Relaxed structures from a DFT study of Si substituting for Al at the (211) twin boundary in θ-CuAl2

They can include metastable forms and reference structures, such as a clean host or a free molecule. Learned potentials proposed many of the starting structures, and made any amorphous part.

A slab (Al95Cu48Si), relaxed in r2SCAN with the first 24 atoms held:
144
Lattice="6.8402 -4.8015 0 1.689 9.603 0 0 0 39.64" pbc="T T F"
Cu 1.571 2.317 17.955
Cu 2.416 7.118 17.955
Al 5.417 0.649 18.338
Al 6.262 5.45 18.338
Al 0.703 0.057 18.611
Al 1.547 4.858 18.611
Al 2.96 -1.743 18.666
Al 3.805 3.059 18.666
Al 6.166 -2.003 18.966
Al 7.01 2.799 18.966
Cu 3.075 0.682 19.226
Cu 3.92 5.484 19.226
Cu 1.445 2.041 20.403
Cu 2.289 6.843 20.403
Al 4.431 -0.789 20.708
Al 5.276 4.013 20.708
Al 5.963 -3.666 20.989
Al 6.808 1.135 20.989
Al 1.511 -0.405 21.178
Al 2.356 4.396 21.178
Al 3.778 1.839 21.382
Al 4.623 6.64 21.382
Cu 6.763 -1.296 21.505
Cu 7.607 3.505 21.505
Cu 6.27 -1.974 6.478
Cu 7.114 2.827 6.478
Al 3.358 1.127 6.886
Al 4.202 5.929 6.886
Al 6.202 0.476 6.982
Al 7.046 5.277 6.983
Al 1.705 3.535 7.053
Al 2.548 8.336 7.055
Al 4.05 -1.525 7.247
Al 4.894 3.277 7.246
Cu 0.91 1.22 7.473
Cu 1.754 6.021 7.473
Cu 2.388 -0.258 8.721
Cu 3.232 4.543 8.721
Al 6.264 -2.082 8.969
Al 7.108 2.719 8.968
Al 4.764 0.568 9.301
Al 5.608 5.37 9.301
Al 2.394 2.202 9.425
Al 3.239 7.004 9.425
Al 0.067 0.074 9.654
Al 0.911 4.876 9.654
Cu 3.914 -1.746 9.848
Cu 4.758 3.055 9.848
Cu 5.394 -3.219 11.072
Cu 6.239 1.583 11.072
Al 2.407 -0.237 11.269
Al 3.252 4.564 11.27
Al 0.89 2.426 11.592
Al 1.735 7.227 11.592
Al 5.385 -0.747 11.687
Al 6.229 4.055 11.686
Al 3.902 1.905 11.992
Al 4.746 6.706 11.993
Cu 0.052 0.095 12.217
Cu 0.896 4.897 12.218
Cu 2.396 3.426 13.382
Cu 3.24 8.228 13.383
Al 5.397 -3.162 13.615
Al 6.242 1.64 13.616
Al 3.894 -0.515 13.931
Al 4.738 4.286 13.931
Al 1.564 1.103 13.999
Al 2.409 5.904 13.999
Al 6.887 -1.028 14.344
Al 7.732 3.774 14.345
Cu 3.902 1.956 14.552
Cu 4.746 6.757 14.553
Cu 5.386 0.508 15.749
Cu 6.231 5.31 15.748
Al 2.4 3.474 15.912
Al 3.244 8.275 15.913
Al 6.879 -3.413 16.192
Al 7.722 1.389 16.193
Al 4.513 -1.816 16.405
Al 5.357 2.986 16.405
Al 3.058 0.781 16.673
Al 3.903 5.582 16.673
Cu 6.893 -0.931 16.895
Cu 7.738 3.871 16.896
Cu 5.307 0.256 22.738
Cu 6.151 5.056 22.739
Al 1.436 2.014 22.946
Al 2.283 6.816 22.947
Al 5.288 -2.231 23.381
Al 2.983 -0.615 23.352
Al 6.133 2.57 23.385
Al 3.826 4.188 23.355
Al 7.617 -0.125 23.69
Al 8.459 4.672 23.689
Cu 3.783 1.714 23.922
Cu 4.628 6.514 23.922
Cu 2.273 3.177 25.082
Cu 3.12 7.978 25.082
Al 5.283 0.179 25.291
Al 6.123 4.976 25.293
Al 6.773 -2.471 25.612
Al 7.623 2.326 25.612
Al 2.279 0.713 25.729
Al 3.125 5.513 25.742
Al 3.786 -1.947 26.026
Al 4.624 2.859 26.029
Cu 7.624 -0.145 26.246
Cu 8.464 4.657 26.241
Cu 5.274 -3.488 27.421
Cu 6.123 1.327 27.417
Al 3.126 7.936 27.635
Al 2.282 3.138 27.651
Al 3.776 0.47 27.93
Al 6.094 -1.149 28.006
Al 6.962 3.651 28.035
Al 4.604 5.282 27.982
Al 0.786 0.986 28.373
Al 1.635 5.788 28.375
Cu 3.777 -1.994 28.569
Cu 4.614 2.824 28.57
Cu 2.287 -0.522 29.783
Cu 3.133 4.267 29.877
Al 5.315 -3.485 29.985
Al 6.114 1.309 29.966
Al 0.732 3.421 30.166
Al 1.616 8.23 30.215
Al 3.152 1.751 30.274
Al 3.966 6.625 30.334
Al 5.507 3.974 30.649
Al 4.645 -0.86 30.676
Cu 1.574 5.772 30.906
Cu 0.791 0.961 30.956
Cu 6.218 -2.347 32.192
Cu 6.935 2.445 32.17
Al 2.405 -0.342 32.389
Si 3.338 4.715 32.362
Al 7.706 4.755 32.546
Al 6.851 -0.013 32.559
Al 4.583 1.603 32.599
Al 1.926 2.549 32.58
Al 5.489 6.505 32.586
Al 2.523 7.134 32.77
Cu 5.409 4.035 33.108
Cu 4.623 -0.812 33.162

A slab (Al95Cu48Si), relaxed in r2SCAN with the first 24 atoms held:
144
Lattice="6.8402 -4.8015 0 1.689 9.603 0 0 0 39.64" pbc="T T F"
Cu 1.571 2.317 17.955
Cu 2.416 7.118 17.955
Al 5.417 0.649 18.338
Al 6.262 5.45 18.338
Al 0.703 0.057 18.611
Al 1.547 4.858 18.611
Al 2.96 -1.743 18.666
Al 3.805 3.059 18.666
Al 6.166 -2.003 18.966
Al 7.01 2.799 18.966
Cu 3.075 0.682 19.226
Cu 3.92 5.484 19.226
Cu 1.445 2.041 20.403
Cu 2.289 6.843 20.403
Al 4.431 -0.789 20.708
Al 5.276 4.013 20.708
Al 5.963 -3.666 20.989
Al 6.808 1.135 20.989
Al 1.511 -0.405 21.178
Al 2.356 4.396 21.178
Al 3.778 1.839 21.382
Al 4.623 6.64 21.382
Cu 6.763 -1.296 21.505
Cu 7.607 3.505 21.505
Cu 6.267 -2.019 6.474
Cu 7.034 2.787 6.506
Al 4.243 5.916 6.927
Al 6.219 0.437 6.973
Si 3.357 1.004 6.958
Al 7.051 5.247 7
Al 1.651 3.535 7.109
Al 2.454 8.314 7.096
Al 4.05 -1.48 7.195
Al 4.801 3.082 7.325
Cu 0.951 1.195 7.442
Cu 1.759 6.009 7.493
Cu 2.361 -0.291 8.734
Cu 3.245 4.52 8.713
Al 6.256 -2.099 8.952
Al 7.095 2.71 8.984
Al 4.751 0.575 9.273
Al 5.617 5.348 9.314
Al 2.412 2.188 9.402
Al 3.24 6.976 9.44
Al 0.06 0.072 9.663
Al 0.914 4.857 9.655
Cu 3.916 -1.754 9.836
Cu 4.755 3.053 9.898
Cu 5.396 -3.218 11.073
Cu 6.237 1.561 11.071
Al 2.406 -0.241 11.267
Al 3.254 4.565 11.28
Al 0.894 2.416 11.584
Al 1.73 7.22 11.601
Al 5.372 -0.757 11.688
Al 6.235 4.047 11.704
Al 3.897 1.894 12.004
Al 4.75 6.707 11.993
Cu 0.051 0.092 12.221
Cu 0.892 4.883 12.212
Cu 2.392 3.424 13.385
Cu 3.24 8.224 13.382
Al 5.399 -3.162 13.617
Al 6.244 1.637 13.618
Al 3.891 -0.514 13.938
Al 4.737 4.284 13.934
Al 1.569 1.096 13.999
Al 2.407 5.903 13.998
Al 6.888 -1.03 14.346
Al 7.732 3.773 14.345
Cu 3.902 1.956 14.556
Cu 4.747 6.758 14.552
Cu 6.23 5.311 15.746
Cu 5.389 0.508 15.75
Al 2.403 3.475 15.915
Al 3.245 8.276 15.913
Al 6.879 -3.413 16.191
Al 7.724 1.389 16.191
Al 4.513 -1.815 16.408
Al 5.359 2.985 16.407
Al 3.061 0.781 16.674
Al 3.903 5.582 16.674
Cu 6.895 -0.932 16.895
Cu 7.738 3.872 16.896
Cu 5.306 0.255 22.737
Cu 6.151 5.056 22.738
Al 1.437 2.012 22.947
Al 2.281 6.812 22.946
Al 5.288 -2.232 23.384
Al 2.983 -0.616 23.352
Al 6.132 2.57 23.384
Al 3.827 4.186 23.352
Al 7.615 -0.131 23.688
Al 8.459 4.673 23.689
Cu 3.783 1.711 23.922
Cu 4.628 6.513 23.921
Cu 2.275 3.174 25.08
Cu 3.119 7.976 25.079
Al 5.281 0.172 25.29
Al 6.125 4.974 25.291
Al 6.777 -2.48 25.614
Al 7.622 2.322 25.613
Al 2.28 0.709 25.734
Al 3.124 5.51 25.733
Al 3.784 -1.953 26.025
Al 4.628 2.849 26.025
Cu 7.62 -0.154 26.241
Cu 8.464 4.647 26.241
Cu 5.28 -3.49 27.416
Cu 6.125 1.312 27.416
Al 2.283 3.128 27.643
Al 3.128 7.929 27.643
Al 6.115 -1.158 28.041
Al 3.775 0.471 27.96
Al 6.96 3.643 28.041
Al 4.619 5.273 27.96
Al 0.79 0.982 28.366
Al 1.635 5.784 28.366
Cu 3.778 -2 28.564
Cu 4.623 2.802 28.564
Cu 2.297 -0.526 29.792
Cu 3.141 4.276 29.791
Al 5.292 -3.509 29.981
Al 6.137 1.293 29.98
Al 0.777 3.425 30.21
Al 1.622 8.226 30.211
Al 3.147 1.79 30.334
Al 3.992 6.591 30.335
Al 4.648 -0.865 30.666
Al 5.492 3.937 30.667
Cu 0.772 0.963 30.916
Cu 1.617 5.765 30.916
Cu 6.136 -2.361 32.165
Cu 6.98 2.441 32.165
Al 2.433 -0.303 32.392
Al 3.278 4.499 32.393
Al 6.932 -0.046 32.587
Al 4.588 1.697 32.65
Al 7.778 4.756 32.588
Al 5.432 6.498 32.651
Al 1.741 2.348 32.751
Al 2.586 7.149 32.753
Cu 4.655 -0.751 33.155
Cu 5.501 4.05 33.156

A slab (Al95Cu48Si), relaxed in r2SCAN with the first 24 atoms held:
144
Lattice="6.8402 -4.8015 0 1.689 9.603 0 0 0 39.64" pbc="T T F"
Cu 1.571 2.317 17.955
Cu 2.416 7.118 17.955
Al 5.417 0.649 18.338
Al 6.262 5.45 18.338
Al 0.703 0.057 18.611
Al 1.547 4.858 18.611
Al 2.96 -1.743 18.666
Al 3.805 3.059 18.666
Al 6.166 -2.003 18.966
Al 7.01 2.799 18.966
Cu 3.075 0.682 19.226
Cu 3.92 5.484 19.226
Cu 1.445 2.041 20.403
Cu 2.289 6.843 20.403
Al 4.431 -0.789 20.708
Al 5.276 4.013 20.708
Al 5.963 -3.666 20.989
Al 6.808 1.135 20.989
Al 1.511 -0.405 21.178
Al 2.356 4.396 21.178
Al 3.778 1.839 21.382
Al 4.623 6.64 21.382
Cu 6.763 -1.296 21.505
Cu 7.607 3.505 21.505
Cu 6.27 -1.975 6.478
Cu 7.115 2.826 6.478
Al 3.358 1.125 6.886
Al 4.202 5.926 6.885
Al 6.202 0.475 6.983
Al 7.046 5.277 6.981
Al 1.704 3.534 7.055
Al 2.548 8.335 7.054
Al 4.049 -1.527 7.247
Al 4.894 3.275 7.247
Cu 0.91 1.218 7.473
Cu 1.755 6.02 7.473
Cu 2.388 -0.26 8.721
Cu 3.232 4.542 8.722
Al 6.264 -2.083 8.969
Al 7.109 2.718 8.968
Al 4.764 0.567 9.301
Al 5.608 5.369 9.301
Al 2.395 2.201 9.426
Al 3.239 7.003 9.425
Al 0.067 0.074 9.655
Al 0.911 4.875 9.655
Cu 3.914 -1.747 9.848
Cu 4.759 3.054 9.848
Cu 5.395 -3.219 11.072
Cu 6.239 1.582 11.072
Al 2.407 -0.238 11.27
Al 3.252 4.564 11.269
Al 0.89 2.425 11.592
Al 1.735 7.227 11.592
Al 5.386 -0.747 11.687
Al 6.23 4.054 11.687
Al 3.902 1.904 11.993
Al 4.746 6.706 11.993
Cu 0.052 0.094 12.218
Cu 0.896 4.896 12.218
Cu 2.396 3.426 13.382
Cu 3.241 8.227 13.383
Al 5.398 -3.162 13.616
Al 6.242 1.64 13.615
Al 3.894 -0.515 13.931
Al 4.739 4.286 13.932
Al 1.565 1.103 14
Al 2.41 5.904 13.999
Al 6.887 -1.028 14.344
Al 7.732 3.774 14.345
Cu 3.902 1.956 14.552
Cu 4.747 6.757 14.552
Cu 5.386 0.509 15.749
Cu 6.231 5.31 15.749
Al 2.401 3.474 15.912
Al 3.245 8.275 15.913
Al 6.878 -3.412 16.193
Al 7.722 1.389 16.192
Al 4.513 -1.816 16.406
Al 5.357 2.986 16.405
Al 3.059 0.78 16.673
Al 3.903 5.581 16.673
Cu 6.894 -0.93 16.895
Cu 7.739 3.871 16.895
Cu 5.308 0.251 22.739
Cu 6.151 5.055 22.739
Al 1.434 2.013 22.946
Al 2.281 6.812 22.945
Al 5.292 -2.232 23.39
Al 2.984 -0.615 23.35
Al 6.134 2.565 23.389
Al 3.83 4.186 23.35
Al 7.612 -0.125 23.695
Al 8.458 4.674 23.685
Cu 3.784 1.71 23.916
Cu 4.631 6.514 23.922
Cu 2.272 3.181 25.063
Cu 3.115 7.977 25.071
Al 5.278 0.174 25.293
Al 6.119 4.978 25.294
Al 6.78 -2.47 25.634
Al 7.618 2.318 25.621
Al 2.271 0.711 25.721
Al 3.124 5.513 25.73
Al 3.78 -1.946 26.026
Al 4.626 2.848 26.017
Cu 8.449 4.649 26.226
Cu 7.614 -0.159 26.264
Cu 5.283 -3.468 27.426
Cu 6.108 1.299 27.432
Al 2.283 3.118 27.608
Al 3.132 7.951 27.629
Al 3.763 0.474 27.964
Al 6.93 3.652 28.027
Al 4.605 5.284 27.963
Al 6.184 -1.165 28.156
Al 0.783 0.972 28.334
Al 1.632 5.831 28.341
Cu 3.782 -1.98 28.576
Cu 4.592 2.816 28.553
Cu 2.253 -0.508 29.794
Cu 3.074 4.274 29.778
Al 5.22 -3.537 29.98
Al 6.09 1.33 29.978
Al 1.592 8.24 30.196
Al 3.096 1.818 30.331
Si 0.782 3.449 30.254
Al 3.954 6.596 30.322
Al 4.584 -0.826 30.677
Al 5.427 3.933 30.672
Cu 0.724 1.028 30.875
Cu 1.573 5.755 30.896
Cu 6.077 -2.34 32.133
Cu 6.958 2.452 32.145
Al 2.38 -0.25 32.388
Al 3.255 4.514 32.417
Al 6.898 -0.05 32.549
Al 7.752 4.779 32.566
Al 4.55 1.73 32.651
Al 5.39 6.504 32.65
Al 2.565 7.167 32.722
Al 1.679 2.375 32.775
Cu 4.609 -0.728 33.142
Cu 5.484 4.059 33.159

A slab (Al95Cu48Si), relaxed in r2SCAN with the first 24 atoms held:
144
Lattice="6.8402 -4.8015 0 1.689 9.603 0 0 0 39.64" pbc="T T F"
Cu 1.571 2.317 17.955
Cu 2.416 7.118 17.955
Al 5.417 0.649 18.338
Al 6.262 5.45 18.338
Al 0.703 0.057 18.611
Al 1.547 4.858 18.611
Al 2.96 -1.743 18.666
Al 3.805 3.059 18.666
Al 6.166 -2.003 18.966
Al 7.01 2.799 18.966
Cu 3.075 0.682 19.226
Cu 3.92 5.484 19.226
Cu 1.445 2.041 20.403
Cu 2.289 6.843 20.403
Al 4.431 -0.789 20.708
Al 5.276 4.013 20.708
Al 5.963 -3.666 20.989
Al 6.808 1.135 20.989
Al 1.511 -0.405 21.178
Al 2.356 4.396 21.178
Al 3.778 1.839 21.382
Al 4.623 6.64 21.382
Cu 6.763 -1.296 21.505
Cu 7.607 3.505 21.505
Cu 6.272 -1.974 6.477
Cu 7.116 2.828 6.478
Al 3.359 1.127 6.885
Al 4.204 5.929 6.884
Al 6.204 0.476 6.982
Al 7.048 5.278 6.981
Al 1.707 3.535 7.053
Al 2.551 8.337 7.054
Al 4.051 -1.524 7.245
Al 4.896 3.277 7.245
Cu 0.912 1.22 7.473
Cu 1.756 6.021 7.473
Cu 2.39 -0.258 8.721
Cu 3.234 4.544 8.721
Al 6.266 -2.081 8.968
Al 7.111 2.72 8.968
Al 4.765 0.568 9.301
Al 5.61 5.37 9.3
Al 2.396 2.203 9.425
Al 3.24 7.004 9.425
Al 0.069 0.075 9.654
Al 0.913 4.877 9.655
Cu 3.916 -1.747 9.847
Cu 4.76 3.055 9.847
Cu 5.396 -3.218 11.071
Cu 6.241 1.583 11.071
Al 2.409 -0.237 11.27
Al 3.253 4.565 11.269
Al 0.891 2.426 11.592
Al 1.736 7.228 11.592
Al 5.387 -0.747 11.685
Al 6.231 4.055 11.685
Al 3.903 1.905 11.992
Al 4.748 6.706 11.992
Cu 0.053 0.096 12.218
Cu 0.898 4.897 12.218
Cu 2.397 3.427 13.383
Cu 3.242 8.229 13.383
Al 5.399 -3.161 13.615
Al 6.243 1.641 13.616
Al 3.896 -0.515 13.93
Al 4.74 4.287 13.93
Al 1.566 1.104 13.999
Al 2.41 5.905 14
Al 6.888 -1.027 14.345
Al 7.733 3.775 14.345
Cu 3.903 1.956 14.551
Cu 4.748 6.757 14.551
Cu 5.387 0.509 15.749
Cu 6.231 5.311 15.749
Al 2.401 3.474 15.912
Al 3.247 8.275 15.913
Al 6.879 -3.412 16.192
Al 7.723 1.389 16.192
Al 4.513 -1.815 16.404
Al 5.357 2.987 16.405
Al 3.059 0.781 16.673
Al 3.903 5.582 16.672
Cu 6.894 -0.93 16.896
Cu 7.738 3.871 16.896
Cu 5.308 0.255 22.738
Cu 6.151 5.057 22.738
Al 1.437 2.009 22.946
Al 2.28 6.813 22.945
Al 5.289 -2.232 23.386
Al 2.983 -0.615 23.351
Al 6.133 2.571 23.383
Al 3.826 4.186 23.352
Al 7.617 -0.132 23.688
Al 8.458 4.671 23.687
Cu 3.785 1.71 23.921
Cu 4.626 6.513 23.922
Cu 2.276 3.171 25.079
Cu 3.12 7.978 25.08
Al 5.279 0.172 25.287
Al 6.123 4.971 25.291
Al 6.779 -2.479 25.617
Al 7.625 2.325 25.613
Al 2.285 0.709 25.74
Al 3.123 5.508 25.734
Al 3.782 -1.951 26.024
Al 4.623 2.85 26.031
Cu 7.617 -0.154 26.234
Cu 8.465 4.652 26.237
Cu 5.274 -3.49 27.412
Cu 6.121 1.316 27.401
Al 2.276 3.123 27.644
Al 3.121 7.939 27.643
Al 6.111 -1.161 28.036
Al 3.779 0.479 27.986
Al 6.961 3.645 28.037
Al 4.611 5.275 27.965
Al 1.632 5.785 28.347
Al 0.778 0.989 28.377
Cu 3.763 -2.003 28.553
Cu 4.618 2.798 28.579
Cu 2.294 -0.505 29.788
Cu 3.127 4.273 29.79
Al 5.297 -3.495 29.98
Al 6.119 1.276 29.957
Al 0.774 3.416 30.228
Al 1.617 8.244 30.217
Al 3.221 1.788 30.439
Al 3.967 6.61 30.35
Al 4.638 -0.894 30.645
Al 5.477 3.976 30.643
Cu 1.586 5.781 30.874
Cu 0.781 0.976 30.956
Cu 6.913 2.43 32.12
Cu 6.101 -2.35 32.189
Al 2.357 -0.408 32.363
Al 3.209 4.522 32.378
Al 6.921 -0.041 32.563
Si 4.593 1.688 32.611
Al 7.675 4.755 32.552
Al 5.399 6.491 32.659
Al 1.743 2.345 32.79
Al 2.473 7.118 32.79
Cu 4.615 -0.664 33.12
Cu 5.399 3.969 33.144

A slab (Al95Cu48Si), relaxed in r2SCAN with the first 24 atoms held:
144
Lattice="6.8402 -4.8015 0 1.689 9.603 0 0 0 39.64" pbc="T T F"
Cu 1.571 2.317 17.955
Cu 2.416 7.118 17.955
Al 5.417 0.649 18.338
Al 6.262 5.45 18.338
Al 0.703 0.057 18.611
Al 1.547 4.858 18.611
Al 2.96 -1.743 18.666
Al 3.805 3.059 18.666
Al 6.166 -2.003 18.966
Al 7.01 2.799 18.966
Cu 3.075 0.682 19.226
Cu 3.92 5.484 19.226
Cu 1.445 2.041 20.403
Cu 2.289 6.843 20.403
Al 4.431 -0.789 20.708
Al 5.276 4.013 20.708
Al 5.963 -3.666 20.989
Al 6.808 1.135 20.989
Al 1.511 -0.405 21.178
Al 2.356 4.396 21.178
Al 3.778 1.839 21.382
Al 4.623 6.64 21.382
Cu 6.763 -1.296 21.505
Cu 7.607 3.505 21.505
Cu 6.272 -1.973 6.477
Cu 7.116 2.829 6.478
Al 3.359 1.128 6.884
Al 4.204 5.93 6.886
Al 6.203 0.477 6.981
Al 7.048 5.279 6.982
Al 1.706 3.536 7.053
Al 2.551 8.337 7.053
Al 4.051 -1.524 7.245
Al 4.896 3.277 7.246
Cu 0.912 1.221 7.472
Cu 1.756 6.022 7.473
Cu 2.39 -0.257 8.721
Cu 3.234 4.545 8.721
Al 6.266 -2.081 8.968
Al 7.111 2.721 8.968
Al 4.766 0.57 9.3
Al 5.609 5.371 9.301
Al 2.396 2.204 9.425
Al 3.24 7.005 9.425
Al 0.069 0.076 9.654
Al 0.913 4.877 9.654
Cu 3.916 -1.745 9.848
Cu 4.76 3.056 9.848
Cu 5.396 -3.217 11.072
Cu 6.24 1.584 11.071
Al 2.409 -0.236 11.269
Al 3.253 4.565 11.27
Al 0.892 2.427 11.591
Al 1.736 7.228 11.592
Al 5.387 -0.745 11.687
Al 6.231 4.056 11.686
Al 3.903 1.906 11.992
Al 4.747 6.707 11.992
Cu 0.053 0.097 12.218
Cu 0.897 4.898 12.218
Cu 2.397 3.428 13.383
Cu 3.241 8.229 13.383
Al 5.398 -3.16 13.616
Al 6.242 1.641 13.615
Al 3.895 -0.514 13.932
Al 4.74 4.287 13.93
Al 1.565 1.104 14
Al 2.41 5.906 13.999
Al 6.889 -1.026 14.345
Al 7.732 3.775 14.345
Cu 3.903 1.957 14.552
Cu 4.747 6.758 14.552
Cu 5.386 0.51 15.749
Cu 6.231 5.311 15.748
Al 2.402 3.474 15.914
Al 3.245 8.275 15.913
Al 6.878 -3.412 16.193
Al 7.723 1.39 16.192
Al 4.513 -1.815 16.406
Al 5.357 2.988 16.405
Al 3.059 0.782 16.673
Al 3.904 5.583 16.673
Cu 6.894 -0.93 16.895
Cu 7.738 3.872 16.896
Cu 5.307 0.253 22.739
Cu 6.153 5.054 22.739
Al 1.437 2.012 22.948
Al 2.282 6.812 22.946
Al 5.29 -2.233 23.386
Al 2.985 -0.616 23.352
Al 6.133 2.567 23.384
Al 3.826 4.183 23.351
Al 7.616 -0.13 23.692
Al 8.462 4.671 23.686
Cu 3.784 1.711 23.923
Cu 4.628 6.512 23.916
Cu 2.274 3.172 25.083
Cu 3.122 7.975 25.077
Al 5.278 0.17 25.294
Al 6.125 4.973 25.287
Al 6.776 -2.483 25.62
Al 7.621 2.316 25.609
Al 2.282 0.709 25.738
Al 3.113 5.511 25.718
Al 3.785 -1.959 26.023
Al 4.628 2.849 26.03
Cu 7.617 -0.157 26.248
Cu 8.467 4.643 26.235
Cu 5.275 -3.505 27.42
Cu 6.118 1.31 27.421
Al 2.284 3.126 27.644
Al 3.13 7.92 27.639
Al 4.603 5.281 27.934
Al 6.116 -1.167 28.045
Al 3.773 0.466 27.965
Al 6.967 3.635 28.032
Al 0.774 0.976 28.36
Al 1.625 5.779 28.375
Cu 3.784 -2.017 28.57
Cu 4.625 2.811 28.576
Cu 2.287 -0.528 29.775
Cu 3.166 4.277 29.803
Al 5.194 -3.631 30.006
Al 6.116 1.31 29.979
Al 0.778 3.413 30.206
Al 1.64 8.21 30.213
Al 3.103 1.767 30.332
Al 3.983 6.614 30.348
Si 5.488 3.899 30.622
Al 4.629 -0.884 30.663
Cu 0.714 0.954 30.884
Cu 1.606 5.738 30.927
Cu 6.957 2.451 32.113
Cu 6.084 -2.386 32.162
Al 2.374 -0.339 32.372
Al 3.304 4.46 32.362
Al 6.835 -0.039 32.532
Al 4.542 1.693 32.647
Al 1.695 2.332 32.74
Al 7.882 4.724 32.674
Al 5.382 6.533 32.71
Al 2.549 7.097 32.773
Cu 5.533 4.075 33.073
Cu 4.596 -0.755 33.162

A slab (Al95Cu48Si), relaxed in r2SCAN with the first 24 atoms held:
144
Lattice="6.8402 -4.8015 0 1.689 9.603 0 0 0 39.64" pbc="T T F"
Cu 1.571 2.317 17.955
Cu 2.416 7.118 17.955
Al 5.417 0.649 18.338
Al 6.262 5.45 18.338
Al 0.703 0.057 18.611
Al 1.547 4.858 18.611
Al 2.96 -1.743 18.666
Al 3.805 3.059 18.666
Al 6.166 -2.003 18.966
Al 7.01 2.799 18.966
Cu 3.075 0.682 19.226
Cu 3.92 5.484 19.226
Cu 1.445 2.041 20.403
Cu 2.289 6.843 20.403
Al 4.431 -0.789 20.708
Al 5.276 4.013 20.708
Al 5.963 -3.666 20.989
Al 6.808 1.135 20.989
Al 1.511 -0.405 21.178
Al 2.356 4.396 21.178
Al 3.778 1.839 21.382
Al 4.623 6.64 21.382
Cu 6.763 -1.296 21.505
Cu 7.607 3.505 21.505
Cu 6.271 -1.974 6.478
Cu 7.116 2.828 6.478
Al 3.359 1.128 6.886
Al 4.203 5.929 6.885
Al 6.203 0.476 6.983
Al 7.047 5.278 6.982
Al 1.706 3.535 7.054
Al 2.55 8.336 7.054
Al 4.051 -1.525 7.246
Al 4.895 3.277 7.246
Cu 0.911 1.22 7.473
Cu 1.756 6.021 7.473
Cu 2.389 -0.258 8.721
Cu 3.233 4.544 8.721
Al 6.266 -2.082 8.969
Al 7.11 2.72 8.968
Al 4.765 0.569 9.301
Al 5.609 5.37 9.301
Al 2.395 2.203 9.426
Al 3.24 7.004 9.425
Al 0.068 0.075 9.655
Al 0.913 4.877 9.655
Cu 3.915 -1.746 9.848
Cu 4.76 3.055 9.848
Cu 5.396 -3.218 11.072
Cu 6.24 1.584 11.072
Al 2.408 -0.237 11.27
Al 3.253 4.565 11.27
Al 0.891 2.426 11.592
Al 1.736 7.228 11.592
Al 5.386 -0.746 11.686
Al 6.231 4.055 11.686
Al 3.903 1.905 11.993
Al 4.747 6.707 11.993
Cu 0.053 0.096 12.218
Cu 0.897 4.897 12.218
Cu 2.397 3.427 13.383
Cu 3.241 8.229 13.383
Al 5.398 -3.161 13.616
Al 6.243 1.64 13.616
Al 3.895 -0.515 13.93
Al 4.739 4.287 13.931
Al 1.565 1.103 14
Al 2.41 5.905 14
Al 6.888 -1.027 14.345
Al 7.732 3.774 14.344
Cu 3.903 1.956 14.552
Cu 4.748 6.758 14.552
Cu 5.387 0.509 15.749
Cu 6.231 5.311 15.749
Al 2.401 3.474 15.913
Al 3.245 8.275 15.913
Al 6.878 -3.412 16.193
Al 7.723 1.39 16.192
Al 4.513 -1.815 16.406
Al 5.358 2.987 16.405
Al 3.059 0.781 16.673
Al 3.904 5.583 16.673
Cu 6.893 -0.93 16.896
Cu 7.738 3.871 16.896
Cu 5.308 0.254 22.738
Cu 6.151 5.055 22.737
Al 1.437 2.01 22.945
Al 2.281 6.812 22.946
Al 5.288 -2.233 23.382
Al 2.983 -0.617 23.352
Al 6.132 2.569 23.383
Al 3.826 4.183 23.351
Al 7.616 -0.134 23.69
Al 8.459 4.673 23.689
Cu 3.784 1.709 23.92
Cu 4.628 6.511 23.921
Cu 2.277 3.168 25.084
Cu 3.116 7.975 25.076
Al 5.281 0.17 25.291
Al 6.122 4.973 25.289
Al 6.777 -2.48 25.612
Al 7.624 2.319 25.615
Al 2.284 0.704 25.736
Al 3.123 5.509 25.731
Al 3.777 -1.951 26.024
Al 4.628 2.845 26.025
Cu 7.624 -0.16 26.242
Cu 8.464 4.652 26.24
Cu 5.275 -3.486 27.409
Cu 6.124 1.306 27.411
Al 3.124 7.93 27.638
Al 2.275 3.112 27.651
Al 6.113 -1.159 28.041
Al 3.769 0.469 27.964
Al 6.961 3.64 28.029
Al 4.612 5.27 27.953
Al 0.776 0.97 28.393
Al 1.634 5.775 28.364
Cu 3.765 -1.997 28.566
Cu 4.623 2.797 28.56
Cu 2.29 -0.525 29.808
Cu 3.133 4.269 29.802
Al 5.287 -3.469 29.943
Al 6.133 1.282 29.977
Al 0.762 3.405 30.221
Al 1.622 8.21 30.188
Al 3.151 1.778 30.34
Al 3.985 6.593 30.35
Al 5.468 3.931 30.638
Al 4.646 -0.867 30.686
Cu 1.605 5.771 30.917
Cu 0.758 0.923 30.985
Cu 6.14 -2.389 32.188
Cu 6.981 2.453 32.154
Si 7.462 4.803 32.236
Al 2.477 -0.282 32.426
Al 3.274 4.544 32.398
Al 6.938 -0.052 32.592
Al 4.605 1.681 32.663
Al 1.792 2.369 32.741
Al 5.386 6.548 32.675
Al 2.588 7.208 32.734
Cu 4.686 -0.767 33.183
Cu 5.467 4.044 33.151
